Relaxed structures: MnPt on amorphous ZrO2

The learned potential PET-MAD made the oxide and the electrode by melting and quenching. DFT then relaxed the atoms toward forces of 0.1 eV/Å.

A periodic stack of oxide and electrode (Mn45O84Pt45Zr42), relaxed in r2SCAN:
216
Lattice="10.5 0 0 0 10.5 0 0 0 26.2469" pbc="T T T"
Zr 3.253 2.376 0.046
O 6.531 5.38 0.034
Zr 1.021 6.172 0.308
O 3.185 7.443 0.354
Zr 9.305 9.406 0.654
Zr 9.934 2.437 0.765
O 8.028 7.633 0.869
O 3.226 0.364 1.024
O 0.366 4.351 1.013
Zr 6.671 1.13 1.118
O 0.161 0.462 1.199
O 0.156 7.834 1.236
O 5.049 2.725 1.277
O 7.805 2.873 1.445
O 5.101 8.616 1.56
O 4.77 5.698 1.823
O 7.667 9.938 1.803
Zr 6.553 4.49 1.899
O 2.422 2.572 2.038
O 1.978 6.077 2.227
Zr 1.764 0.261 2.528
Zr 6.908 8.056 2.456
O 2.405 8.864 2.514
Zr 3.752 7.309 2.665
O 10.211 2.599 2.845
O 7.521 5.956 2.871
Zr 1.205 4.164 3.018
O 5.818 0.962 3.055
Zr 4.227 2.45 3.319
Zr 0.786 7.662 3.326
O 10.336 5.746 3.536
O 0.27 9.677 3.651
O 5.849 3.787 3.763
O 5.38 7.581 3.918
O 8.268 8.196 3.995
O 3.066 4.056 4.088
O 8.422 0.661 4.224
O 2.858 0.968 4.152
O 2.466 7.258 4.507
Zr 8.677 6.191 4.593
Zr 9.461 2.416 4.787
Zr 6.501 0.637 4.986
O 0.744 3.471 4.97
O 8.412 4.177 4.96
O 4.896 1.993 5.345
O 10.408 7.673 5.31
Zr 9.46 9.617 5.303
O 4.939 9.784 5.488
O 6.821 6.058 5.677
Zr 6.382 3.994 5.757
Zr 5.705 7.845 5.945
O 10.261 0.959 5.979
Zr 3.487 0.5 6.14
O 7.473 2.15 6.107
Zr 2.474 3.988 6.063
O 7.421 9.488 6.063
O 4.478 4.476 6.488
Zr 1.895 7.519 6.474
O 2.044 9.563 6.498
O 1.31 5.518 6.661
O 4 7.241 6.752
O 2.244 2.102 6.874
Mn 0.628 1.236 7.684
Mn 7.595 1.421 7.877
Mn 7.47 10.009 7.93
Pt 9.687 8.302 8.188
Mn 1.105 10.019 8.185
Mn 4.52 4.767 8.304
Mn 0.654 4.961 8.32
Pt 7.026 7.407 8.34
Pt 5.144 1.186 8.518
Mn 4.555 6.611 8.551
Mn 2.558 2.316 8.74
Pt 8.705 5.484 8.664
Pt 9.493 2.901 8.895
Pt 6.735 3.616 8.881
Mn 9.413 0.207 9.23
Mn 2.441 4.235 9.26
Mn 0.564 6.587 9.344
Pt 5.18 9.098 9.312
Pt 2.575 7.887 9.428
Pt 2.978 0.087 9.795
Mn 0.759 1.346 9.986
Pt 7.135 0.342 10.337
Pt 4.508 3.131 10.303
Mn 6.168 6.809 10.588
Pt 8.319 8.376 10.563
Pt 0.5 9.297 10.641
Mn 7.206 5.275 10.717
Pt 0.607 3.915 10.893
Pt 3.878 5.743 10.863
Pt 9.536 6.085 11.25
Pt 9.293 1.737 11.437
Pt 6.748 2.656 11.647
Pt 2.513 1.982 11.697
Pt 4.026 8.287 11.704
Pt 4.716 0.381 11.882
Pt 1.509 6.985 11.936
Mn 6.588 9.157 12.187
Mn 8.646 10.105 12.333
Pt 5.685 4.965 12.703
Pt 8.746 4.048 12.841
Pt 2.476 4.499 12.797
Mn 9.842 8.32 12.834
Pt 1.011 0.02 12.92
Pt 7.546 6.943 12.966
Mn 0.475 2.673 13.125
Mn 4.76 2.502 13.182
Mn 6.575 0.636 13.503
Mn 0.01 5.688 13.609
Mn 3.623 6.641 13.602
Mn 1.986 8.409 14.02
Pt 5.03 9.023 14.072
Mn 6.801 2.835 14.248
Mn 7.746 9.226 14.196
Pt 9.022 1.226 14.291
Pt 2.567 2.459 14.579
Mn 5.64 6.689 14.585
Mn 10.429 3.543 14.74
Mn 9.412 6.805 14.712
Mn 10.151 9.273 14.748
Mn 3.007 10.41 14.72
Pt 4.489 4.45 14.979
Pt 7.645 5.014 15.117
Mn 4.913 1.816 15.209
Mn 0.897 0.764 15.312
Pt 1.866 5.093 15.398
Mn 0.837 7.33 15.704
Mn 6.983 1.129 15.801
Pt 3.462 7.461 15.944
Mn 1.629 9.301 16.247
Pt 5.008 10.206 16.531
Pt 8.691 2.885 16.585
Mn 9.723 0.49 16.684
Mn 2.806 0.948 16.723
Mn 6.166 3.244 16.656
Pt 7.604 9.431 16.715
Mn 5.801 5.683 16.752
Pt 8.058 6.934 16.929
Pt 0.935 2.793 17.013
Pt 10.136 5.26 17
Pt 3.643 3.228 17.236
Pt 10.02 8.664 17.5
Pt 5.59 7.854 17.849
Mn 1.058 0.35 17.92
Mn 5.771 1.837 17.937
Mn 7.479 4.707 17.855
Mn 3.918 5.778 17.851
Mn 1.642 7.063 17.883
Mn 1.964 4.994 18.045
Pt 3.234 9.074 18.241
Pt 7.992 0.876 18.412
O 6.433 3.352 19.159
O 8.037 5.377 19.62
O 4.421 5.428 19.661
O 1.108 0.372 19.816
O 5.144 0.929 19.833
O 0.858 7.198 19.772
O 1.724 4.801 19.909
Zr 10.161 5.486 19.891
O 2.972 2.171 20.049
Zr 6.227 6.588 20.125
Zr 4.671 3.307 20.331
O 7.961 1.51 20.399
O 10.063 3.453 20.395
Zr 0.274 9.124 20.371
Zr 3.245 0.16 20.526
Zr 2.884 6.707 20.472
Zr 7.969 3.453 20.71
Zr 6.691 0 20.877
O 6.577 8.454 20.892
O 8.923 9.644 20.978
Zr 1.493 2.97 21.189
O 2.361 8.816 21.316
O 6.281 4.726 21.409
O 4.668 7.048 21.541
O 3.3 3.919 21.837
O 9.637 5.657 21.822
O 5.571 2.388 22.068
O 2.038 1.149 22.232
O 4.84 10.176 22.151
O 2.209 6.246 22.279
O 0.081 8.379 22.409
O 8.308 3.2 22.706
O 7.212 0.204 23.028
Zr 5.416 8.199 22.958
Zr 8.866 9.238 23.004
O 0.955 3.7 23.11
O 7.415 7.809 23.278
Zr 6.024 4.122 23.377
Zr 1.85 8.005 23.372
O 9.889 0.559 23.522
Zr 2.724 4.688 23.686
Zr 9.571 4.765 23.652
Zr 5.091 1.169 23.75
O 7.572 5.286 23.925
O 4.666 5.568 23.917
O 3.709 8.604 24.007
Zr 1.363 0.806 24.127
Zr 8.359 1.731 24.192
O 4.062 2.981 24.268
O 6.499 2.457 24.601
O 1.671 6.342 24.614
O 1.306 9.444 24.736
O 3.391 0.662 24.795
O 9.431 3.187 25.09
O 8.926 8.822 25.053
O 9.678 6.068 25.229
Zr 7.717 6.945 25.225
O 5.676 7.721 25.198
O 1.318 2.12 25.691
O 5.667 0.206 25.768
O 3.002 4.592 25.924
Zr 4.574 6.05 26.017
O 8.508 0.929 26.127
Zr 4.05 9.348 26.093

A periodic stack of oxide and electrode (Mn45O84Pt45Zr42), relaxed in r2SCAN:
216
Lattice="10.5 0 0 0 10.5 0 0 0 26.4192" pbc="T T T"
Zr 6.66 0.984 0.042
O 8.007 7.046 0.025
Zr 3.43 0.136 0.057
O 5.268 7.262 0.107
O 7.641 9.649 0.058
Zr 1.752 3.509 0.343
Zr 6.48 5.767 0.748
O 2.346 1.619 0.836
Zr 8.827 3.116 0.836
O 2.809 6.665 1.114
O 10.479 4.554 1.207
O 4.835 1.033 1.292
Zr 1.489 8.303 1.444
O 10.286 2.014 1.488
Zr 8.745 8.671 1.475
O 7.259 2.06 1.637
O 10.178 7 1.704
O 7.915 4.715 2.045
O 2.94 9.747 2.03
O 2.903 3.83 2.093
O 0.072 9.579 2.098
O 5.313 5.296 2.374
O 7.481 7.58 2.648
O 8.239 10.311 2.591
Zr 3.508 1.948 2.668
Zr 3.276 5.78 2.945
Zr 10.138 0.817 3.115
Zr 9.851 5.494 3.083
O 5.331 2.651 3.319
O 2.01 7.66 3.403
O 5.531 9.763 3.412
Zr 6.822 1.005 3.578
O 1.6 1.411 3.596
Zr 6.544 4.323 3.729
O 1.238 5.104 3.764
O 8.646 2.024 3.924
O 4.496 7.363 3.902
Zr 3.573 9.237 3.906
Zr 6.529 8.185 4.274
O 9.768 7.051 4.364
O 8.617 4.674 4.536
O 3.793 0.848 4.68
O 3.76 4.73 4.651
O 6.377 5.951 4.941
O 10.316 0.063 5.124
O 7.389 10.123 5.057
O 6.639 2.644 5.35
Zr 1.016 7.583 5.38
O 2.172 9.353 5.408
Zr 1.757 0.952 5.636
Zr 1.718 4.397 5.627
O 0.35 2.83 5.651
Zr 8.8 2.889 5.896
Zr 4.576 6.185 6.019
O 2.561 6.425 6.048
O 7.648 7.896 6.066
O 4.984 8.348 6.112
O 2.811 2.74 6.187
Zr 8.828 6.155 6.244
O 0.251 5.617 6.321
Zr 4.821 2.402 6.375
Zr 8.878 9.761 6.416
O 10.122 8.152 6.677
O 4.955 4.363 6.927
O 8.691 1.255 7.031
O 8.28 4.43 7.061
Mn 6.307 8.091 7.453
Mn 4.192 8.815 7.784
Pt 3.126 0.406 8.19
Pt 6.838 10.056 8.704
Pt 0.521 10.492 8.674
Pt 2.876 3.044 8.844
Mn 5.176 4.541 8.777
Pt 2.91 6.877 8.783
Mn 8.72 1.091 8.89
Pt 5.34 1.773 8.881
Mn 5.455 7.098 8.885
Pt 0.103 2.948 9.244
Pt 8.064 7.585 9.226
Pt 7.668 3.293 9.324
Pt 0.286 7.673 9.432
Pt 9.478 5.36 9.646
Mn 2.372 9.016 9.952
Pt 4.677 9.749 10.165
Mn 8.91 9.745 10.174
Pt 1.56 5.059 10.3
Mn 4.095 5.221 10.374
Pt 6.763 5.595 10.448
Pt 2.064 1.124 10.672
Mn 7.307 1.238 10.778
Mn 10.039 1.174 10.756
Mn 5.551 3.377 10.9
Mn 6.939 9.174 11.098
Mn 0.51 9.564 11.114
Mn 3.408 3.203 11.193
Mn 2.279 7.39 11.211
Pt 4.905 7.394 11.361
Mn 9.106 7.008 11.677
Pt 4.82 1.2 11.913
Pt 8.57 4.176 11.885
Pt 0.647 3.017 12.229
Mn 8.909 1.782 12.436
Mn 7.355 7.224 12.415
Pt 2.814 9.781 12.481
Mn 6.726 2.772 12.748
Pt 8.925 9.477 12.683
Pt 2.719 4.936 12.815
Pt 5.446 5.138 12.79
Mn 7.016 0.475 12.89
Mn 0.475 0.435 12.974
Mn 2.656 1.817 13.078
Pt 0.765 8.093 13.122
Pt 5.357 9.225 13.23
Pt 0.017 5.512 13.259
Mn 4.44 3.029 13.773
Pt 3.361 7.36 13.782
Mn 7.751 5.02 14.114
Pt 8.919 7.411 14.396
Mn 4.01 0.606 14.486
Mn 8.718 0.88 14.512
Pt 9.5 3.199 14.509
Pt 5.865 6.822 14.821
Pt 6.257 1.595 14.948
Pt 1.648 3.539 14.881
Mn 6.355 4.119 15.142
Mn 4.001 4.984 15.064
Mn 9.967 9.745 15.114
Pt 1.371 0.979 15.202
Pt 7.234 9.37 15.17
Pt 1.516 6.174 15.466
Mn 4.443 8.986 15.542
Pt 1.871 8.831 15.569
Mn 9.549 5.483 15.739
Pt 4.087 2.605 16.185
Mn 7.72 6.785 16.52
Mn 3.27 0.177 16.605
Pt 8.055 2.29 16.71
Mn 0.038 3.468 16.908
Mn 8.901 10.375 16.891
Mn 2.488 4.418 17.023
Pt 10.034 7.841 16.962
Mn 5.567 7.958 17.091
Pt 6.08 0.082 17.239
Pt 5.667 5.3 17.217
Mn 0.8 10.242 17.393
Pt 3.351 6.729 17.52
Mn 0.463 5.286 17.58
Mn 7.588 8.55 17.634
Pt 8.339 4.722 17.693
Pt 1.967 1.986 17.892
Mn 3.854 9.282 18.099
Mn 5.737 2.46 18.232
Mn 1.852 8.69 18.184
Pt 9.939 1.542 18.384
Mn 3.859 4.023 18.372
Mn 4.229 1.224 18.475
O 0.599 5.437 19.396
O 7.77 8.491 19.422
O 4.21 10.204 19.687
Zr 9.778 8.398 19.762
O 1.44 8.23 20.023
O 5.785 2.913 20.064
Zr 2.445 6.23 20.052
O 8.523 3.723 20.221
O 3.443 4.462 20.18
Zr 6.072 9.226 20.375
O 9.705 9.935 20.928
Zr 3.889 2.684 21.036
Zr 10.057 4.712 21.001
O 9.396 6.754 20.997
O 7.06 0.161 21.113
O 3.709 7.422 21.217
Zr 2.748 9.525 21.178
O 2.531 1.157 21.413
Zr 7.048 3.412 21.565
O 6.616 7.64 21.604
O 1.428 5.651 21.784
O 4.582 9.705 22.054
Zr 8.574 0.043 22.5
O 5.231 2.151 22.531
O 0.312 3.404 22.465
O 5.717 4.74 22.457
O 8.551 4.717 22.655
Zr 5.083 6.775 22.662
O 8.001 2.095 22.763
Zr 8.437 6.818 22.811
O 2.946 3.32 22.919
O 1.606 9.758 22.856
Zr 1.613 1.515 23.251
O 9.219 8.69 23.298
Zr 5.124 0.36 23.604
O 10.162 0.983 23.565
Zr 1.76 4.925 23.621
O 6.941 9.962 23.796
O 2.025 7.182 23.888
Zr 9.345 3.005 24.028
O 3.824 5.573 24.001
O 6.845 6.812 24.001
O 10.097 6.459 24.063
O 4.646 8.058 24.174
Zr 0.596 8.46 24.162
Zr 4.827 3.665 24.32
O 3.147 0.816 24.465
O 0.86 2.99 24.845
O 5.707 1.934 24.98
Zr 6.514 8.37 25.265
O 8.981 4.41 25.541
Zr 3.37 6.992 25.507
O 8.372 1.934 25.648
O 3.369 3.643 25.645
O 1.48 5.489 25.676
O 5.213 10.041 25.654
O 6.026 4.548 25.757
O 2.451 8.846 25.994
Zr 9.997 6.087 26.142
O 10.491 8.254 26.105

A periodic stack of oxide and electrode (Mn45O84Pt45Zr42), relaxed in r2SCAN:
216
Lattice="10.5 0 0 0 10.5 0 0 0 26.3831" pbc="T T T"
Zr 4.639 0.521 0.027
O 3.054 2.038 0.127
O 5.627 2.427 0.125
O 5.666 5.32 0.12
Zr 7.643 9.348 0.065
Zr 3.972 4.023 0.228
Zr 7.754 2.029 0.307
O 9.706 3.019 0.272
O 1.707 8.057 0.485
O 0.943 0.605 0.778
O 9.653 8.623 0.797
O 8.822 0.418 0.941
O 2.932 5.642 1.036
O 7.967 5.897 1.1
O 6.354 0.151 1.167
O 3.344 10.098 1.221
O 0.287 5.656 1.576
Zr 5.99 6.639 1.629
O 1.481 3.201 1.73
O 7.257 8.297 1.945
O 4.617 8.031 1.976
O 7.698 2.922 2.132
Zr 2.499 1.377 2.213
Zr 9.894 3.593 2.27
O 4.144 3.746 2.336
Zr 9.269 6.933 2.318
Zr 2.59 8.428 2.303
Zr 10.099 10.241 2.396
O 4.537 1.193 2.569
Zr 2.367 4.831 2.923
Zr 5.605 9.765 2.95
Zr 5.881 2.615 3.091
O 0.254 8.238 3.092
O 1.618 10.213 3.14
O 10.256 1.737 3.156
O 8.898 5.035 3.261
O 6.082 5.938 3.428
O 2.5 6.775 3.578
O 6.685 0.797 3.882
O 3.855 9.43 3.983
O 0.598 4.107 4.054
O 9.125 9.997 4.168
O 2.468 1.84 4.313
O 8.814 7.145 4.421
O 6.442 8.88 4.688
O 5.605 3.114 4.917
O 3.127 4.682 4.895
Zr 6.524 6.861 5.102
Zr 0.34 2.228 5.169
Zr 9.454 5.167 5.183
Zr 10.307 8.496 5.199
Zr 2.645 10.382 5.232
Zr 7.588 10.343 5.498
O 9.091 3.16 5.599
Zr 2.84 6.555 5.735
O 0.573 0.198 5.77
O 0.523 6.309 5.811
O 4.742 6.949 5.838
O 1.906 8.473 5.823
O 7.465 5.24 5.884
Zr 3.725 3.047 5.977
O 8.72 8.799 6.434
O 3.781 0.958 6.483
O 1.643 2.976 6.5
O 7.047 1.424 6.628
Zr 7.072 3.429 6.841
O 5.14 3.762 7.231
Mn 0.459 0.079 7.746
Mn 0.338 6.358 7.733
Mn 1.433 8.381 7.786
Mn 9.621 8.38 8.021
Mn 2.9 0.839 8.16
Pt 8.425 0.974 8.241
Mn 1.709 2.275 8.229
Pt 8.322 6.216 8.266
Pt 2.979 6.128 8.479
Pt 3.824 8.756 8.638
Pt 9.306 3.6 8.655
Pt 7.162 8.952 8.703
Pt 3.8 3.585 8.783
Mn 0.754 5.021 9.076
Pt 5.625 6.796 9.264
Mn 1.544 9.86 9.506
Mn 9.658 9.64 9.594
Pt 6.908 4.421 9.748
Pt 0 1.5 9.818
Mn 6.481 0.563 9.894
Pt 0.625 7.511 10.074
Pt 3.998 0.352 10.264
Mn 9.316 5.502 10.355
Mn 8.11 2.304 10.616
Pt 2.315 2.707 10.67
Mn 3.422 7.399 10.718
Mn 5.598 8.858 10.672
Mn 4.5 5.142 10.804
Pt 5.284 2.592 10.902
Pt 8.034 7.678 11.075
Mn 10.194 3.682 11.157
Pt 2 5.277 11.217
Mn 7.65 10.482 11.285
Pt 1.577 0.375 11.795
Mn 6.093 5.779 11.772
Pt 10.126 9.08 12.129
Mn 10.041 6.305 12.23
Pt 8.065 4.268 12.377
Mn 1.701 7.476 12.389
Mn 6.017 7.879 12.439
Pt 9.595 1.292 12.454
Mn 7.065 1.998 12.477
Pt 3.648 9.152 12.515
Pt 3.822 1.353 12.867
Pt 1.181 3.198 13.127
Pt 3.756 3.991 13.209
Pt 4.016 6.633 13.181
Pt 6.051 10.295 13.237
Mn 8.005 8.665 13.508
Mn 8.058 6.57 13.612
Mn 1.693 5.602 13.672
Mn 1.426 9.641 13.906
Mn 10.262 7.591 14.24
Pt 6.065 4.89 14.253
Mn 8.002 1.179 14.374
Pt 9.829 4.888 14.356
Mn 7.87 3.105 14.716
Mn 2.272 7.852 14.67
Mn 2.711 1.866 14.95
Pt 6.028 7.636 14.94
Pt 5.47 1.811 14.965
Pt 10.315 2.052 15.093
Pt 9.719 9.962 15.053
Pt 3.899 9.734 15.192
Mn 3.242 5.555 15.387
Mn 1.66 0.323 15.736
Mn 0.997 6.291 15.682
Mn 8.517 7.786 15.77
Mn 7.893 5.736 15.88
Pt 7.003 9.943 15.877
Mn 4.133 3.626 15.951
Pt 1.519 3.848 16.18
Pt 6.519 3.572 16.783
Mn 3.236 7.481 16.771
Pt 0.846 8.543 16.787
Pt 9.307 3.866 16.866
Pt 5.308 5.993 17.029
Mn 4.938 0.642 17.114
Pt 8.294 1.409 17.141
Pt 2.83 1.878 17.481
Pt 9.808 6.365 17.499
Mn 8.979 9.405 17.471
Mn 2.071 6.06 17.6
Pt 5.152 8.697 17.601
Mn 2.819 9.846 17.674
Pt 0.29 0.584 17.822
Mn 3.459 4.41 17.77
Pt 7.452 7.4 18
Mn 5.993 1.611 18.25
Mn 7.245 10.003 18.426
O 1.72 6.135 19.373
O 3.928 4.442 19.581
O 2.738 9.645 19.615
O 5.17 1.496 19.936
O 6.891 3.881 20.034
O 10.377 8.227 20.122
Zr 4.763 9.897 20.056
Zr 3.637 6.442 20.15
O 6.908 9.746 20.194
Zr 0.859 10.012 20.334
Zr 5.089 3.319 20.819
O 9.857 4.518 20.752
O 4.915 7.871 20.785
Zr 8.358 8.417 20.764
Zr 0.512 6.326 20.926
O 7.269 6.523 20.928
O 1.388 1.444 21.192
Zr 7.93 4.625 21.452
O 2.265 7.187 21.622
O 9.387 10.107 21.689
Zr 0.436 3.051 21.813
O 4.419 5.447 21.92
O 1.481 4.763 22.071
O 9.513 7.008 22.145
O 4.293 10.31 22.072
O 1.697 9.68 22.209
O 3.802 2.691 22.317
Zr 5.866 6.849 22.446
O 6.397 3.65 22.466
O 9.21 2.584 22.621
O 6.83 0.974 22.743
O 7.216 8.566 22.749
Zr 2.719 0.87 22.908
Zr 8.789 0.665 23.292
Zr 2.516 8.152 23.432
Zr 2.901 4.378 23.507
O 7.434 5.856 23.5
O 4.588 8.046 23.483
Zr 5.72 9.864 23.56
O 1.614 2.608 23.654
Zr 9.037 7.465 24.029
Zr 5.99 2.526 24.064
O 4.546 1.011 24.335
O 2.61 6.281 24.349
O 0.643 7.872 24.489
O 4.542 3.933 24.593
O 2.371 9.978 24.6
O 10.47 0.97 24.718
O 9.093 9.421 24.675
O 7.353 0.745 25.074
O 7.554 3.411 25.081
O 9.703 5.871 25.217
O 1.953 4.226 25.52
O 7.499 7.497 25.471
O 5.613 9.39 25.524
Zr 7.631 5.372 25.587
Zr 0.51 9.631 25.66
Zr 0.992 2.366 25.867
Zr 1.232 6.224 26.039

A periodic stack of oxide and electrode (Mn45O84Pt45Zr42), relaxed in r2SCAN:
216
Lattice="10.5 0 0 0 10.5 0 0 0 26.4724" pbc="T T T"
Zr 7.319 8.713 0.075
Zr 3.645 9.288 0.143
O 8.127 0.075 0.213
O 6.135 3.946 0.183
Zr 7.856 5.278 0.286
O 2.487 5.71 0.258
O 8.698 3.179 0.384
Zr 7.027 1.917 0.482
Zr 4.581 5.604 0.69
O 0.041 1.306 1.02
O 8.573 7.258 1.077
O 0.58 3.785 1.338
O 10.471 9.117 1.312
O 4.131 7.635 1.412
O 2.696 10.25 1.521
O 5.509 1.53 1.758
O 0.587 6.682 1.926
O 3.705 4.132 1.977
O 6.402 9.051 2.019
Zr 1.815 5.074 2.247
O 8.386 4.8 2.264
O 5.902 5.925 2.261
O 7.918 1.737 2.396
Zr 1.039 0.148 2.493
Zr 9.483 3.026 2.569
Zr 9.526 7.814 2.98
Zr 4.272 2.387 3.155
Zr 5.275 7.736 3.173
Zr 6.851 0.181 3.27
O 2.391 1.58 3.324
O 8.736 9.675 3.414
O 10.361 1.477 3.757
O 0.545 4.112 3.831
O 2.843 6.136 3.756
O 7.835 7.109 3.84
Zr 7.138 5.111 3.858
O 0.697 9.188 3.996
O 5.033 0.708 4.118
O 5.78 3.546 4.213
O 3.663 8.679 4.378
O 8.539 3.615 4.582
O 0.043 6.707 4.615
O 6.275 9.013 4.672
O 5.54 6.359 4.835
Zr 1.966 7.595 4.828
O 3.183 3.416 4.875
Zr 1.336 2.521 4.969
O 7.802 0.995 5.112
Zr 9.53 10.438 5.178
Zr 4.059 5.095 5.539
Zr 9.885 5.044 5.652
Zr 4.723 9.858 5.81
O 7.852 5.555 5.858
O 0.732 0.834 6.031
Zr 6.853 2.624 6.002
Zr 7.128 7.486 6.07
O 8.698 8.802 6.125
O 2.818 6.502 6.287
O 0.548 3.639 6.444
O 5.536 1.153 6.495
O 5.358 4.074 6.713
O 5.451 8.258 6.972
Mn 0.895 10.195 7.415
Mn 9.797 8.684 7.63
Pt 3.285 10.041 8.099
Mn 5.029 1.52 8.225
Pt 10.397 6.275 8.157
Mn 4.699 3.55 8.332
Pt 3.129 6.115 8.329
Pt 7.313 2.539 8.655
Pt 1.178 4.083 8.78
Pt 7.964 6.737 8.763
Mn 4.81 8.151 8.795
Pt 1.501 8.231 8.915
Pt 2.708 1.945 9.146
Mn 0.849 0.252 9.249
Pt 6.957 10.449 9.317
Mn 9.297 0.944 9.449
Pt 9.018 4.33 9.384
Mn 9.165 9.249 9.375
Pt 5.799 5.37 9.803
Mn 6.37 8.06 9.797
Mn 4.553 0.551 10.087
Mn 3.409 4.324 10.06
Mn 1.674 6.007 10.384
Mn 5.298 2.728 10.555
Mn 3.767 6.582 10.712
Pt 0.659 2.354 10.952
Pt 10.123 7.555 10.992
Mn 2.585 0.023 11.217
Pt 8.444 2.34 11.254
Mn 1.952 8.496 11.33
Pt 4.534 8.922 11.379
Mn 3.279 2.52 11.488
Mn 7.585 4.951 11.515
Mn 6.364 0.716 11.604
Pt 10.467 10.211 11.563
Pt 10.218 4.985 11.67
Pt 7.862 8.916 11.729
Mn 4.361 4.699 12.047
Mn 6.881 6.649 11.966
Mn 4.583 0.873 12.518
Mn 2.057 4.171 12.471
Mn 2.433 6.446 12.555
Pt 6.373 3.085 12.745
Pt 1.737 1.155 13.237
Mn 8.892 6.924 13.204
Pt 4.783 6.923 13.257
Pt 8.088 0.659 13.388
Pt 0.677 8.201 13.45
Pt 9.979 2.591 13.461
Pt 3.274 9.46 13.77
Pt 3.987 2.901 13.931
Pt 6.176 9.217 13.875
Pt 8.234 4.635 14.001
Pt 0.435 5.549 14.144
Mn 5.696 4.805 14.44
Mn 3.168 5.251 14.363
Mn 5.298 0.896 14.655
Mn 7.043 6.88 14.706
Pt 8.844 8.899 14.754
Mn 2.598 7.258 14.882
Pt 1.597 3.256 14.963
Pt 7.223 2.405 15.328
Mn 3.133 1.061 15.427
Pt 1.188 9.904 15.431
Mn 4.657 7.835 15.643
Mn 8.866 6.386 15.655
Pt 9.44 0.885 15.786
Mn 9.732 3.479 15.907
Mn 5.188 4.094 16.139
Mn 4.606 9.826 16.145
Mn 6.849 10.418 16.073
Pt 0.839 6.854 16.48
Mn 1.019 1.622 16.849
Pt 3.276 5.785 16.913
Pt 5.324 1.769 17.049
Pt 7.69 4.423 16.981
Mn 0.464 4.493 16.962
Pt 7.478 8.176 17.017
Pt 5.866 6.202 17.054
Mn 10.03 8.749 17.066
Pt 3.011 3.171 17.232
Pt 2.757 8.489 17.422
Mn 8.626 2.295 17.812
Pt 3.128 0.561 17.9
Mn 0.604 10.066 17.955
Pt 9.325 6.261 18.085
Pt 8.414 10.36 18.086
Mn 10.496 2.662 18.271
Mn 5.032 8.204 18.264
Mn 5.768 9.942 18.275
O 7.685 2.348 19.716
O 0.668 9.865 19.854
O 0.493 2.761 20.023
O 7.768 5.777 20.078
O 5.211 7.559 20.087
O 5.726 10.411 20.202
O 2.994 1.156 20.266
O 0.165 6.21 20.448
Zr 7.699 0.381 20.481
O 5.162 4.275 20.633
Zr 7.206 3.951 20.732
O 2.649 4.712 20.834
Zr 0.655 8.085 20.802
Zr 7.136 7.313 20.973
O 2.661 8.027 21.011
Zr 0.935 1.021 21.051
O 8.416 8.912 21.135
Zr 3.91 9.966 21.126
Zr 0.621 4.438 21.215
Zr 4.012 6.235 21.153
Zr 3.746 2.917 21.283
O 9.44 1.069 21.629
O 9.027 4.08 21.934
O 1.801 2.508 22.26
O 5.806 6.353 22.297
O 2.092 10.31 22.395
O 4.39 1.145 22.451
O 6.713 3.038 22.545
O 7.185 0.183 22.668
O 0.245 8.525 22.712
O 8.37 6.943 22.813
O 4.638 8.991 22.869
O 3.331 6.62 23.036
O 0.769 5.018 23.118
O 3.921 3.69 23.164
Zr 8.451 1.959 23.256
Zr 8.698 9.059 23.275
Zr 9.224 5.293 23.692
Zr 2.296 8.613 23.76
Zr 5.502 0.153 24.076
Zr 2.717 1.755 24.061
O 9.312 0.272 24.2
Zr 5.385 7.172 24.161
O 9.613 3.171 24.327
Zr 5.696 3.58 24.358
O 6.84 8.729 24.353
Zr 2.47 5.365 24.514
O 7.414 4.87 24.564
O 1.223 6.927 24.66
O 3.35 10.302 24.684
O 6.994 1.816 24.817
O 4.564 1.961 24.989
O 4.58 5.289 25.026
O 1.024 1.215 25.133
O 2.015 3.49 25.137
O 3.756 7.787 25.161
O 9.261 8.464 25.369
O 1.431 9.058 25.718
O 9.703 5.556 25.762
Zr 0.236 2.924 26.006
Zr 10.218 10.328 26.016
O 6.325 6.815 26.131
O 5.511 9.934 26.092
Zr 0.246 7.329 26.452
